Relaxed surfaces of BaIrO2 (Cmcm)

Miller indices refer to the conventional cell with roughly a = 5.7 Å, b = 9.6 Å, c = 5.2 Å. A slab's termination, or an adsorbate's site, needn't be the most stable one. Unless it was free, the lattice is the bulk crystal's, which may come from another functional.

A (110) slab with C added as an adsorbate (8 Ba, 1 C, 8 Ir and 16 O atoms), relaxed in RPBE with the first 18 atoms held:
33
Lattice="5.2866 0 0 0 11.1844 0 0 0 24.1876" pbc="T T F"
O 1.322 3.085 6.795
O 1.322 8.677 6.795
Ba 1.322 0.373 6.905
Ba 1.322 5.965 6.905
O 3.965 1.564 7.666
O 3.965 7.156 7.666
Ir 0 2.985 8.348
Ir 2.643 2.985 8.348
Ir 0 8.577 8.348
Ir 2.643 8.577 8.348
O 1.322 4.423 9.035
O 1.322 10.015 9.035
O 3.965 2.94 9.934
O 3.965 8.532 9.934
Ba 3.965 0.172 10.081
Ba 3.965 5.764 10.081
Ba 1.322 3.245 11.607
Ba 1.322 8.838 11.607
O 1.322 0.496 11.77
O 1.322 6.105 11.816
O 3.965 10.165 12.682
O 3.965 4.609 12.798
Ir 0 0.43 13.352
Ir 2.643 0.43 13.352
Ir 0.036 5.981 13.536
Ir 2.608 5.981 13.536
O 1.322 1.836 14.005
O 1.322 7.642 14.055
C 1.322 5.074 14.666
O 3.965 0.344 14.907
Ba 3.965 3.062 14.946
Ba 3.965 8.738 14.897
O 3.965 5.964 15.076

A (110) slab with C added as an adsorbate (8 Ba, 1 C, 8 Ir and 16 O atoms), relaxed in RPBE with the first 18 atoms held:
33
Lattice="5.2866 0 0 0 11.1844 0 0 0 24.1876" pbc="T T F"
O 1.322 3.085 6.795
O 1.322 8.677 6.795
Ba 1.322 0.373 6.905
Ba 1.322 5.965 6.905
O 3.965 1.564 7.666
O 3.965 7.156 7.666
Ir 0 2.985 8.348
Ir 2.643 2.985 8.348
Ir 0 8.577 8.348
Ir 2.643 8.577 8.348
O 1.322 4.423 9.035
O 1.322 10.015 9.035
O 3.965 2.94 9.934
O 3.965 8.532 9.934
Ba 3.965 0.172 10.081
Ba 3.965 5.764 10.081
Ba 1.322 3.245 11.607
Ba 1.322 8.838 11.607
O 1.322 0.444 11.804
O 1.322 6.064 11.779
O 3.965 10.273 12.645
O 3.965 4.594 12.724
Ir 2.645 6.04 13.359
Ir 5.285 6.04 13.359
Ir 0.042 0.494 13.467
Ir 2.602 0.494 13.467
O 1.322 7.479 13.998
C 1.322 1.531 14.532
Ba 3.965 8.689 14.788
O 3.965 5.99 14.906
O 3.965 0.331 14.972
Ba 3.965 3.146 15.035
O 1.322 2.325 15.521

A (110) slab (8 Ba, 8 Ir and 16 O atoms), relaxed in RPBE with the first 18 atoms held:
32
Lattice="5.2866 0 0 0 11.1844 0 0 0 24.1876" pbc="T T F"
O 1.322 3.085 6.795
O 1.322 8.677 6.795
Ba 1.322 0.373 6.905
Ba 1.322 5.965 6.905
O 3.965 1.564 7.666
O 3.965 7.156 7.666
Ir 0 2.985 8.348
Ir 2.643 2.985 8.348
Ir 0 8.577 8.348
Ir 2.643 8.577 8.348
O 1.322 4.423 9.035
O 1.322 10.015 9.035
O 3.965 2.94 9.934
O 3.965 8.532 9.934
Ba 3.965 0.172 10.081
Ba 3.965 5.764 10.081
Ba 1.322 3.245 11.607
Ba 1.322 8.838 11.607
O 1.322 0.491 11.781
O 1.322 6.081 11.778
O 3.965 4.572 12.667
O 3.965 10.166 12.669
Ir 0 0.414 13.363
Ir 2.643 0.414 13.363
Ir 0 6.006 13.358
Ir 2.643 6.006 13.358
O 1.322 1.838 14.035
O 1.322 7.43 14.029
Ba 3.965 3.019 14.797
Ba 3.965 8.604 14.796
O 3.965 0.303 14.911
O 3.965 5.896 14.908

A (110) slab (8 Ba, 8 Ir and 16 O atoms), relaxed in RPBE with the first 16 atoms held:
32
Lattice="5.2866 0 0 0 11.1844 0 0 0 24.1876" pbc="T T F"
O 1.322 3.085 6.795
O 1.322 8.677 6.795
Ba 1.322 0.373 6.905
Ba 1.322 5.965 6.905
O 3.965 1.564 7.666
O 3.965 7.156 7.666
Ir 0 2.985 8.348
Ir 2.643 2.985 8.348
Ir 0 8.577 8.348
Ir 2.643 8.577 8.348
O 1.322 4.423 9.035
O 1.322 10.015 9.035
O 3.965 2.94 9.934
O 3.965 8.532 9.934
Ba 3.965 0.172 10.081
Ba 3.965 5.764 10.081
Ba 1.322 3.196 11.494
Ba 1.322 8.788 11.494
O 1.322 0.449 11.739
O 1.322 6.042 11.739
O 3.965 4.562 12.638
O 3.965 10.154 12.638
Ir 0 0.408 13.318
Ir 2.643 0.408 13.318
Ir 0 6 13.318
Ir 2.643 6 13.318
O 1.322 1.828 13.987
O 1.322 7.42 13.987
Ba 3.965 3.022 14.747
Ba 3.965 8.614 14.747
O 3.965 0.309 14.868
O 3.965 5.901 14.868

A (110) slab with H added as an adsorbate (16 Ba, 1 H, 16 Ir and 32 O atoms), relaxed in RPBE with the first 32 atoms held:
65
Lattice="10.5732 0 0 0 11.1844 0 0 0 24.1876" pbc="T T F"
O 1.322 3.085 6.795
O 6.608 3.085 6.795
O 1.322 8.677 6.795
O 6.608 8.677 6.795
Ba 1.322 0.373 6.905
Ba 6.608 0.373 6.905
Ba 1.322 5.965 6.905
Ba 6.608 5.965 6.905
O 3.965 1.564 7.666
O 9.252 1.564 7.666
O 3.965 7.156 7.666
O 9.252 7.156 7.666
Ir 0 2.985 8.348
Ir 2.643 2.985 8.348
Ir 5.286 2.985 8.348
Ir 7.93 2.985 8.348
Ir 0 8.577 8.348
Ir 2.643 8.577 8.348
Ir 5.286 8.577 8.348
Ir 7.93 8.577 8.348
O 1.322 4.423 9.035
O 6.608 4.423 9.035
O 1.322 10.015 9.035
O 6.608 10.015 9.035
O 3.965 2.94 9.934
O 9.252 2.94 9.934
O 3.965 8.532 9.934
O 9.252 8.532 9.934
Ba 3.965 0.172 10.081
Ba 9.252 0.172 10.081
Ba 3.965 5.764 10.081
Ba 9.252 5.764 10.081
Ba 1.219 3.189 11.489
Ba 6.497 3.178 11.485
Ba 1.417 8.75 11.51
Ba 6.696 8.802 11.499
O 1.062 0.438 11.763
O 6.348 0.455 11.753
O 1.572 6.013 11.752
O 6.837 6.059 11.756
O 9.515 4.539 12.649
O 4.244 4.571 12.677
O 8.96 10.146 12.657
O 3.678 10.176 12.665
Ir 2.384 0.441 13.344
Ir 5.03 0.402 13.327
Ir 7.675 0.42 13.337
Ir 10.313 0.371 13.325
Ir 8.197 6.015 13.286
Ir 5.494 6.087 13.324
Ir 2.876 5.935 13.401
Ir 0.24 5.951 13.399
O 1.025 1.817 13.99
O 6.349 1.834 13.992
O 6.885 7.432 13.96
O 1.561 7.469 14.032
H 1.55 5.037 14.128
Ba 9.308 3.019 14.759
Ba 4.091 3.053 14.788
Ba 9.166 8.624 14.782
Ba 3.79 8.665 14.806
O 3.708 0.341 14.882
O 8.991 0.294 14.878
O 4.237 5.947 14.928
O 9.445 5.892 14.909

A (110) slab with H added as an adsorbate (16 Ba, 1 H, 16 Ir and 32 O atoms), relaxed in RPBE with the first 32 atoms held:
65
Lattice="10.5732 0 0 0 11.1844 0 0 0 24.1876" pbc="T T F"
O 1.322 3.085 6.795
O 6.608 3.085 6.795
O 1.322 8.677 6.795
O 6.608 8.677 6.795
Ba 1.322 0.373 6.905
Ba 6.608 0.373 6.905
Ba 1.322 5.965 6.905
Ba 6.608 5.965 6.905
O 3.965 1.564 7.666
O 9.252 1.564 7.666
O 3.965 7.156 7.666
O 9.252 7.156 7.666
Ir 0 2.985 8.348
Ir 2.643 2.985 8.348
Ir 5.286 2.985 8.348
Ir 7.93 2.985 8.348
Ir 0 8.577 8.348
Ir 2.643 8.577 8.348
Ir 5.286 8.577 8.348
Ir 7.93 8.577 8.348
O 1.322 4.423 9.035
O 6.608 4.423 9.035
O 1.322 10.015 9.035
O 6.608 10.015 9.035
O 3.965 2.94 9.934
O 9.252 2.94 9.934
O 3.965 8.532 9.934
O 9.252 8.532 9.934
Ba 3.965 0.172 10.081
Ba 9.252 0.172 10.081
Ba 3.965 5.764 10.081
Ba 9.252 5.764 10.081
Ba 6.608 3.183 11.441
Ba 1.322 3.173 11.463
Ba 1.322 8.787 11.507
Ba 6.608 8.772 11.472
O 6.608 0.459 11.731
O 6.608 6.037 11.716
O 1.322 0.455 11.795
O 1.322 6.015 11.753
O 3.97 4.526 12.63
O 9.246 4.526 12.63
O 3.959 10.149 12.621
O 9.257 10.149 12.621
Ir 5.292 0.382 13.312
Ir 7.924 0.382 13.312
Ir 2.646 5.953 13.324
Ir 5.291 5.972 13.3
Ir 7.926 5.972 13.3
Ir 10.57 5.953 13.324
Ir 2.658 0.31 13.383
Ir 10.559 0.31 13.383
O 6.608 1.823 13.999
O 1.322 7.359 13.991
O 6.608 7.4 13.965
O 1.322 1.764 14.333
Ba 4.213 3.021 14.726
Ba 9.004 3.021 14.726
Ba 3.993 8.568 14.741
Ba 9.223 8.568 14.741
O 4.013 0.226 14.911
O 9.204 0.226 14.911
O 3.982 5.846 14.861
O 9.235 5.846 14.861
H 1.322 1.371 15.225

A (110) slab (16 Ba, 16 Ir and 32 O atoms), relaxed in RPBE with the first 32 atoms held:
64
Lattice="10.5732 0 0 0 11.1844 0 0 0 24.1876" pbc="T T F"
O 1.322 3.085 6.795
O 6.608 3.085 6.795
O 1.322 8.677 6.795
O 6.608 8.677 6.795
Ba 1.322 0.373 6.905
Ba 6.608 0.373 6.905
Ba 1.322 5.965 6.905
Ba 6.608 5.965 6.905
O 3.965 1.564 7.666
O 9.252 1.564 7.666
O 3.965 7.156 7.666
O 9.252 7.156 7.666
Ir 0 2.985 8.348
Ir 2.643 2.985 8.348
Ir 5.286 2.985 8.348
Ir 7.93 2.985 8.348
Ir 0 8.577 8.348
Ir 2.643 8.577 8.348
Ir 5.286 8.577 8.348
Ir 7.93 8.577 8.348
O 1.322 4.423 9.035
O 6.608 4.423 9.035
O 1.322 10.015 9.035
O 6.608 10.015 9.035
O 3.965 2.94 9.934
O 9.252 2.94 9.934
O 3.965 8.532 9.934
O 9.252 8.532 9.934
Ba 3.965 0.172 10.081
Ba 9.252 0.172 10.081
Ba 3.965 5.764 10.081
Ba 9.252 5.764 10.081
Ba 1.224 3.183 11.496
Ba 6.51 3.181 11.493
Ba 1.413 8.772 11.492
Ba 6.699 8.774 11.492
O 1.056 0.437 11.754
O 6.344 0.438 11.753
O 1.566 6.03 11.752
O 6.853 6.031 11.752
O 4.241 4.558 12.652
O 9.524 4.555 12.652
O 8.957 10.146 12.652
O 3.671 10.152 12.653
Ir 2.38 0.418 13.337
Ir 5.023 0.376 13.321
Ir 7.668 0.415 13.337
Ir 10.309 0.372 13.32
Ir 0.242 6.008 13.336
Ir 2.887 5.967 13.319
Ir 5.53 6.01 13.336
Ir 8.174 5.966 13.319
O 1.034 1.809 13.986
O 6.328 1.811 13.986
O 1.584 7.402 13.987
O 6.873 7.402 13.985
Ba 4.059 3.031 14.769
Ba 9.334 3.025 14.765
Ba 3.856 8.621 14.767
Ba 9.15 8.619 14.767
O 3.703 0.305 14.872
O 8.988 0.298 14.874
O 4.209 5.895 14.872
O 9.492 5.893 14.872

A (110) slab with O added as an adsorbate (16 Ba, 16 Ir and 33 O atoms), relaxed in RPBE with the first 32 atoms held:
65
Lattice="10.5732 0 0 0 11.1844 0 0 0 24.1876" pbc="T T F"
O 1.322 3.085 6.795
O 6.608 3.085 6.795
O 1.322 8.677 6.795
O 6.608 8.677 6.795
Ba 1.322 0.373 6.905
Ba 6.608 0.373 6.905
Ba 1.322 5.965 6.905
Ba 6.608 5.965 6.905
O 3.965 1.564 7.666
O 9.252 1.564 7.666
O 3.965 7.156 7.666
O 9.252 7.156 7.666
Ir 0 2.985 8.348
Ir 2.643 2.985 8.348
Ir 5.286 2.985 8.348
Ir 7.93 2.985 8.348
Ir 0 8.577 8.348
Ir 2.643 8.577 8.348
Ir 5.286 8.577 8.348
Ir 7.93 8.577 8.348
O 1.322 4.423 9.035
O 6.608 4.423 9.035
O 1.322 10.015 9.035
O 6.608 10.015 9.035
O 3.965 2.94 9.934
O 9.252 2.94 9.934
O 3.965 8.532 9.934
O 9.252 8.532 9.934
Ba 3.965 0.172 10.081
Ba 9.252 0.172 10.081
Ba 3.965 5.764 10.081
Ba 9.252 5.764 10.081
Ba 1.219 8.753 11.504
Ba 6.418 8.807 11.516
Ba 1.346 3.135 11.581
Ba 6.442 3.232 11.594
O 0.787 0.363 11.818
O 6.053 0.5 11.752
O 1.071 5.998 11.757
O 6.208 6.104 11.785
O 3.476 10.071 12.642
O 8.59 10.166 12.639
O 3.714 4.503 12.682
O 8.946 4.754 12.653
Ir 4.744 0.36 13.321
Ir 7.362 0.454 13.342
Ir 4.897 6.071 13.346
Ir 7.581 6.099 13.343
Ir 10.293 6.199 13.292
Ir 2.118 0.232 13.393
Ir 10.005 0.284 13.364
Ir 2.284 5.79 13.467
O 6.001 1.807 13.974
O 1.186 7.463 13.998
O 6.206 7.485 14.009
O 0.785 1.489 14.148
O 1.488 4.03 14.197
Ba 9.662 3.389 14.812
O 8.957 6.109 14.843
Ba 3.548 8.562 14.839
Ba 8.704 8.712 14.82
O 3.472 0.162 14.89
O 8.656 0.296 14.861
Ba 3.703 3.041 14.926
O 3.668 5.832 14.984

A (110) slab with H added as an adsorbate (16 Ba, 1 H, 16 Ir and 32 O atoms), relaxed in RPBE with the first 32 atoms held:
65
Lattice="10.5732 0 0 0 11.1844 0 0 0 24.1876" pbc="T T F"
O 1.322 3.085 6.795
O 6.608 3.085 6.795
O 1.322 8.677 6.795
O 6.608 8.677 6.795
Ba 1.322 0.373 6.905
Ba 6.608 0.373 6.905
Ba 1.322 5.965 6.905
Ba 6.608 5.965 6.905
O 3.965 1.564 7.666
O 9.252 1.564 7.666
O 3.965 7.156 7.666
O 9.252 7.156 7.666
Ir 0 2.985 8.348
Ir 2.643 2.985 8.348
Ir 5.286 2.985 8.348
Ir 7.93 2.985 8.348
Ir 0 8.577 8.348
Ir 2.643 8.577 8.348
Ir 5.286 8.577 8.348
Ir 7.93 8.577 8.348
O 1.322 4.423 9.035
O 6.608 4.423 9.035
O 1.322 10.015 9.035
O 6.608 10.015 9.035
O 3.965 2.94 9.934
O 9.252 2.94 9.934
O 3.965 8.532 9.934
O 9.252 8.532 9.934
Ba 3.965 0.172 10.081
Ba 9.252 0.172 10.081
Ba 3.965 5.764 10.081
Ba 9.252 5.764 10.081
Ba 1.188 3.206 11.508
Ba 6.489 3.152 11.511
Ba 1.212 8.763 11.486
Ba 6.49 8.776 11.49
O 6.094 0.41 11.767
O 0.822 0.457 11.777
O 0.815 6.043 11.775
O 6.103 6.025 11.78
O 3.425 4.569 12.672
O 8.72 4.565 12.679
O 3.425 10.142 12.694
O 8.727 10.142 12.672
Ir 10.037 0.449 13.308
Ir 2.17 0.469 13.337
Ir 4.776 5.988 13.34
Ir 10.065 5.99 13.346
Ir 4.789 0.332 13.415
Ir 7.424 0.362 13.41
Ir 2.136 6.013 13.359
Ir 7.422 6.007 13.363
O 0.795 1.845 13.963
O 6.088 1.884 14.028
O 0.798 7.43 14.006
O 6.08 7.413 13.997
H 6.106 10.635 14.152
Ba 3.757 3.045 14.792
Ba 8.936 3.036 14.797
Ba 3.659 8.6 14.79
Ba 9.009 8.619 14.774
O 3.426 0.331 14.939
O 8.784 0.321 14.926
O 3.459 5.898 14.896
O 8.745 5.903 14.898

A (110) slab with H added as an adsorbate (16 Ba, 1 H, 16 Ir and 32 O atoms), relaxed in RPBE with the first 32 atoms held:
65
Lattice="10.5732 0 0 0 11.1844 0 0 0 24.1876" pbc="T T F"
O 1.322 3.085 6.795
O 6.608 3.085 6.795
O 1.322 8.677 6.795
O 6.608 8.677 6.795
Ba 1.322 0.373 6.905
Ba 6.608 0.373 6.905
Ba 1.322 5.965 6.905
Ba 6.608 5.965 6.905
O 3.965 1.564 7.666
O 9.252 1.564 7.666
O 3.965 7.156 7.666
O 9.252 7.156 7.666
Ir 0 2.985 8.348
Ir 2.643 2.985 8.348
Ir 5.286 2.985 8.348
Ir 7.93 2.985 8.348
Ir 0 8.577 8.348
Ir 2.643 8.577 8.348
Ir 5.286 8.577 8.348
Ir 7.93 8.577 8.348
O 1.322 4.423 9.035
O 6.608 4.423 9.035
O 1.322 10.015 9.035
O 6.608 10.015 9.035
O 3.965 2.94 9.934
O 9.252 2.94 9.934
O 3.965 8.532 9.934
O 9.252 8.532 9.934
Ba 3.965 0.172 10.081
Ba 9.252 0.172 10.081
Ba 3.965 5.764 10.081
Ba 9.252 5.764 10.081
Ba 1.194 8.762 11.443
Ba 1.202 3.167 11.48
Ba 6.448 3.192 11.519
Ba 6.516 8.75 11.462
O 0.802 0.434 11.75
O 6.077 0.402 11.787
O 0.855 6.044 11.763
O 6.107 6.038 11.81
O 3.485 4.548 12.645
O 8.753 4.592 12.627
O 3.394 10.113 12.66
O 8.702 10.142 12.662
Ir 2.112 0.383 13.344
Ir 10.05 0.387 13.322
Ir 2.17 5.968 13.346
Ir 10.106 5.996 13.332
Ir 4.751 0.331 13.35
Ir 7.404 0.394 13.361
Ir 4.8 5.886 13.418
Ir 7.464 5.939 13.395
O 0.789 1.818 13.983
O 6.044 1.766 14.009
O 0.866 7.421 14.025
O 6.111 7.359 14.368
Ba 3.675 2.978 14.779
Ba 9.022 3.027 14.76
Ba 3.318 8.589 14.771
Ba 9.112 8.634 14.752
O 3.42 0.241 14.892
O 8.739 0.299 14.884
O 3.448 5.799 14.95
O 8.808 5.86 14.927
H 6.151 6.97 15.261

A (110) slab (16 Ba, 16 Ir and 32 O atoms), relaxed in RPBE with the first 32 atoms held:
64
Lattice="10.5732 0 0 0 11.1844 0 0 0 24.1876" pbc="T T F"
O 1.322 3.085 6.795
O 6.608 3.085 6.795
O 1.322 8.677 6.795
O 6.608 8.677 6.795
Ba 1.322 0.373 6.905
Ba 6.608 0.373 6.905
Ba 1.322 5.965 6.905
Ba 6.608 5.965 6.905
O 3.965 1.564 7.666
O 9.252 1.564 7.666
O 3.965 7.156 7.666
O 9.252 7.156 7.666
Ir 0 2.985 8.348
Ir 2.643 2.985 8.348
Ir 5.286 2.985 8.348
Ir 7.93 2.985 8.348
Ir 0 8.577 8.348
Ir 2.643 8.577 8.348
Ir 5.286 8.577 8.348
Ir 7.93 8.577 8.348
O 1.322 4.423 9.035
O 6.608 4.423 9.035
O 1.322 10.015 9.035
O 6.608 10.015 9.035
O 3.965 2.94 9.934
O 9.252 2.94 9.934
O 3.965 8.532 9.934
O 9.252 8.532 9.934
Ba 3.965 0.172 10.081
Ba 9.252 0.172 10.081
Ba 3.965 5.764 10.081
Ba 9.252 5.764 10.081
Ba 1.211 3.174 11.496
Ba 6.498 3.175 11.495
Ba 1.212 8.766 11.492
Ba 6.499 8.767 11.492
O 0.832 0.429 11.771
O 6.116 0.431 11.769
O 0.836 6.022 11.769
O 6.124 6.02 11.768
O 3.448 4.554 12.668
O 8.735 4.555 12.67
O 3.441 10.147 12.67
O 8.73 10.148 12.668
Ir 4.792 0.383 13.335
Ir 10.08 0.383 13.336
Ir 4.798 5.975 13.333
Ir 10.085 5.975 13.335
Ir 2.15 0.404 13.357
Ir 7.438 0.408 13.353
Ir 2.156 5.997 13.353
Ir 7.443 5.999 13.353
O 0.81 1.814 13.993
O 6.096 1.818 13.99
O 0.816 7.408 13.99
O 6.101 7.409 13.988
Ba 3.722 3.013 14.772
Ba 9.002 3.014 14.773
Ba 3.72 8.605 14.771
Ba 9.006 8.608 14.77
O 3.474 0.296 14.888
O 8.761 0.3 14.888
O 3.481 5.89 14.886
O 8.767 5.892 14.887
